Relaxed crystal structures

BiInTe (Pnma), relaxed in HSEsol:
{"group": "Pnma", "cell": {"a": 17.083, "b": 4.381, "c": 5.428}, "sites": [["Bi", "4c", 0.0335, 0.25, 0.1608], ["In", "4c", 0.1705, 0.25, 0.855], ["Te", "4c", 0.3275, 0.25, 0.0177]]}
